Relaxed structures: F-43m SiC(110) on F-43m ZnS(110)

3 cells of SiC(110) on 2 of ZnS(110), with [1-1-2] along [001]; the film is strained by +0.8% and +0.8% in the plane and −0.1% along its normal. The learned potential PET-MAD placed the film on the substrate, for up to three pairs of terminations. DFT then relaxed up to 6 Å on each side of the interface, with the rest of the substrate held and the rest of the film rigid, and the same atoms of each slab alone.

The strained slab of F-43m SiC(110) alone (36 C and 36 Si atoms), relaxed in r2SCAN+rVV10:
72
Lattice="0 5.3705 0 -7.595 0 0 0 0 30.24" pbc="T T F"
C -4.737 1.578 6.697
C -2.205 3.368 6.697
C -7.269 5.158 6.697
Si -2.985 1.785 6.916
Si -0.454 3.576 6.916
Si -5.517 5.366 6.916
C -2.215 0.695 8.191
Si -0.333 0.719 8.153
C -7.278 2.485 8.19
Si -5.396 2.509 8.153
C -4.746 4.275 8.19
Si -2.864 4.3 8.153
C -4.769 1.622 9.742
C -2.237 3.413 9.742
C -7.3 5.202 9.742
Si -2.871 1.624 9.756
Si -0.34 3.414 9.756
Si -5.403 5.204 9.756
C -2.229 0.717 11.279
Si -0.332 0.72 11.275
C -7.293 2.507 11.279
Si -5.396 2.51 11.275
C -4.761 4.297 11.279
Si -2.864 4.3 11.275
C -4.763 1.615 12.815
Si -2.867 1.618 12.815
C -2.231 3.405 12.815
Si -0.335 3.408 12.815
C -7.295 5.196 12.815
Si -5.398 5.199 12.815
C -2.231 0.72 14.351
Si -0.335 0.723 14.352
C -7.295 2.51 14.351
Si -5.398 2.513 14.352
C -4.763 4.301 14.351
Si -2.867 4.303 14.352
C -4.763 1.615 15.888
Si -2.867 1.618 15.888
C -2.231 3.405 15.888
Si -0.335 3.408 15.888
C -7.295 5.196 15.888
Si -5.398 5.199 15.888
C -2.231 0.72 17.424
Si -0.335 0.723 17.424
C -7.295 2.51 17.424
Si -5.398 2.513 17.424
C -4.763 4.301 17.424
Si -2.867 4.303 17.424
C -4.762 1.611 18.956
Si -2.866 1.615 18.959
C -2.23 3.401 18.956
Si -0.334 3.405 18.959
C -7.293 5.191 18.956
Si -5.397 5.196 18.959
C -2.235 0.722 20.495
Si -0.338 0.725 20.47
C -7.298 2.512 20.495
Si -5.401 2.515 20.47
C -4.767 4.303 20.495
Si -2.869 4.305 20.47
C -4.747 1.591 22.041
C -2.216 3.381 22.041
C -7.279 5.171 22.041
Si -2.867 1.617 22.074
Si -0.336 3.407 22.074
Si -5.399 5.197 22.074
Si -0.466 0.906 23.299
Si -5.529 2.696 23.299
Si -2.998 4.487 23.299
C -2.203 0.679 23.528
C -7.266 2.469 23.528
C -4.734 4.259 23.528
